Relaxed surfaces of Ca5Pt2 (C2/c)

Miller indices refer to the conventional cell with roughly a = 16.2 Å, b = 6.6 Å, c = 7.7 Å, beta = 97.4°. A slab's termination, or an adsorbate's site, needn't be the most stable one. Unless it was free, the lattice is the bulk crystal's, which may come from another functional.

A (100) slab with O added as an adsorbate (10 Ca, 1 O and 4 Pt atoms), relaxed in RPBE with the first 8 atoms held:
15
Lattice="6.7824 0 0 0 7.7353 0 0 0 22.136" pbc="T T F"
Ca 2.953 3.469 6.359
Ca 3.829 7.336 6.359
Pt 2.042 1.278 8.074
Pt 4.741 5.146 8.074
Ca 6.136 2.517 8.228
Ca 0.646 6.385 8.228
Ca 2.912 3.62 9.818
Ca 3.87 7.488 9.818
Ca 5.97 4.919 11.387
Pt 1.956 5.865 11.414
Ca 0.307 0.64 11.493
Pt 4.572 2.347 11.687
O 5.342 7.019 11.678
Ca 3.845 7.546 13.127
Ca 2.664 3.735 13.307

A (100) slab (10 Ca and 4 Pt atoms), relaxed in RPBE with the first 8 atoms held:
14
Lattice="6.7824 0 0 0 7.7353 0 0 0 22.136" pbc="T T F"
Ca 2.953 3.469 6.359
Ca 3.829 7.336 6.359
Pt 2.042 1.278 8.074
Pt 4.741 5.146 8.074
Ca 6.136 2.517 8.228
Ca 0.646 6.385 8.228
Ca 2.912 3.62 9.818
Ca 3.87 7.488 9.818
Ca 0.64 0.845 11.397
Ca 6.146 4.713 11.392
Pt 4.738 2.09 11.566
Pt 2.048 5.957 11.57
Ca 2.967 3.774 13.285
Ca 3.821 7.64 13.287

A (100) slab with OH added as an adsorbate (10 Ca, 1 H, 1 O and 4 Pt atoms), relaxed in RPBE with the first 8 atoms held:
16
Lattice="6.7824 0 0 0 7.7353 0 0 0 22.136" pbc="T T F"
Ca 2.953 3.469 6.359
Ca 3.829 7.336 6.359
Pt 2.042 1.278 8.074
Pt 4.741 5.146 8.074
Ca 6.136 2.517 8.228
Ca 0.646 6.385 8.228
Ca 2.912 3.62 9.818
Ca 3.87 7.488 9.818
Ca 0.712 0.874 11.392
Pt 4.771 2.02 11.501
Pt 2.003 5.937 11.472
Ca 6.126 4.719 11.624
Ca 3.196 3.824 13.318
Ca 3.933 7.442 13.283
O 4.91 5.358 13.716
H 5.563 5.249 14.432

A (111) slab with O added as an adsorbate (20 Ca, 1 O and 8 Pt atoms), relaxed in RPBE with the first 17 atoms held:
29
Lattice="8.9406 0 0 -1.6289 10.1579 0 0 0 23.57" pbc="T T F"
Ca 5.029 3.617 6.431
Ca 1.372 1.311 6.5
Ca 5.425 7.321 6.734
Ca 3.175 10.069 7.684
Ca -0.117 7.857 7.865
Pt 6.655 9.967 7.866
Ca 1.421 4.651 8.088
Pt 7.169 5.251 8.11
Pt 3.013 7.216 8.393
Pt 3.399 2.384 8.483
Ca 7.287 2.427 8.945
Ca 4.637 4.917 9.708
Ca 1.344 0.747 10.041
Ca 5.521 8.559 10.067
Ca 7.876 5.559 11.029
Ca 2.07 7.905 11.003
Ca 4.583 1.389 11.362
Ca 2.06 3.92 12.172
Pt 5.7 3.85 12.438
Pt 4.461 9.379 12.612
Ca 7.823 1.72 12.941
Pt 2.032 1.077 12.963
Pt 1.031 6.473 13.197
Ca 7.48 8.468 13.514
Ca 4.603 6.469 13.598
Ca 2.075 9.114 14.279
Ca 4.234 2.587 14.621
O 6.494 6.87 14.573
Ca 7.732 5.184 14.662

A (111) slab (20 Ca and 8 Pt atoms), relaxed in RPBE with the first 17 atoms held:
28
Lattice="8.9406 0 0 -1.6289 10.1579 0 0 0 23.57" pbc="T T F"
Ca 5.029 3.617 6.431
Ca 1.372 1.311 6.5
Ca 5.425 7.321 6.734
Ca 3.175 10.069 7.684
Ca -0.117 7.857 7.865
Pt 6.655 9.967 7.866
Ca 1.421 4.651 8.088
Pt 7.169 5.251 8.11
Pt 3.013 7.216 8.393
Pt 3.399 2.384 8.483
Ca 7.287 2.427 8.945
Ca 4.637 4.917 9.708
Ca 1.344 0.747 10.041
Ca 5.521 8.559 10.067
Ca 7.876 5.559 11.029
Ca 2.07 7.905 11.003
Ca 4.583 1.389 11.362
Ca 1.933 3.878 12.125
Pt 5.815 3.92 12.597
Pt 4.586 9.247 12.675
Pt 2.052 1.054 12.955
Ca 7.792 1.655 12.988
Pt 0.943 6.494 13.207
Ca -1.222 8.609 13.197
Ca 4.418 6.393 13.388
Ca 2.176 9.151 14.334
Ca 4.177 2.693 14.648
Ca 7.847 4.993 14.575

A (111) slab with OH added as an adsorbate (20 Ca, 1 H, 1 O and 8 Pt atoms), relaxed in RPBE with the first 17 atoms held:
30
Lattice="8.9406 0 0 -1.6289 10.1579 0 0 0 23.57" pbc="T T F"
Ca 5.029 3.617 6.431
Ca 1.372 1.311 6.5
Ca 5.425 7.321 6.734
Ca 3.175 10.069 7.684
Ca -0.117 7.857 7.865
Pt 6.655 9.967 7.866
Ca 1.421 4.651 8.088
Pt 7.169 5.251 8.11
Pt 3.013 7.216 8.393
Pt 3.399 2.384 8.483
Ca 7.287 2.427 8.945
Ca 4.637 4.917 9.708
Ca 1.344 0.747 10.041
Ca 5.521 8.559 10.067
Ca 7.876 5.559 11.029
Ca 2.07 7.905 11.003
Ca 4.583 1.389 11.362
Ca 1.978 3.867 12.193
Pt 5.786 3.903 12.583
Pt 4.598 9.242 12.663
Pt 1.994 1.008 12.867
Ca 7.811 1.65 12.913
Pt 0.938 6.475 13.21
Ca -1.217 8.589 13.197
Ca 4.408 6.389 13.41
Ca 2.209 9.255 14.467
Ca 7.826 4.967 14.553
Ca 4.229 2.56 14.805
O 4.257 0.696 16.017
H 4.789 0.548 16.813

A (111) slab with OH added as an adsorbate (20 Ca, 1 H, 1 O and 8 Pt atoms), relaxed in RPBE with the first 17 atoms held:
30
Lattice="8.9406 0 0 -1.6289 10.1579 0 0 0 23.57" pbc="T T F"
Ca 5.029 3.617 6.431
Ca 1.372 1.311 6.5
Ca 5.425 7.321 6.734
Ca 3.175 10.069 7.684
Ca -0.117 7.857 7.865
Pt 6.655 9.967 7.866
Ca 1.421 4.651 8.088
Pt 7.169 5.251 8.11
Pt 3.013 7.216 8.393
Pt 3.399 2.384 8.483
Ca 7.287 2.427 8.945
Ca 4.637 4.917 9.708
Ca 1.344 0.747 10.041
Ca 5.521 8.559 10.067
Ca 7.876 5.559 11.029
Ca 2.07 7.905 11.003
Ca 4.583 1.389 11.362
Ca 2.012 3.907 12.182
Pt 5.749 3.915 12.533
Pt 4.49 9.334 12.632
Pt 2.018 1.049 12.959
Ca 7.813 1.693 12.969
Pt 0.945 6.484 13.192
Ca -1.365 8.513 13.372
Ca 4.549 6.464 13.512
Ca 2.09 9.119 14.304
Ca 4.23 2.619 14.642
Ca 7.756 5.112 14.612
O 6.454 6.987 14.882
H 6.202 7.406 15.724
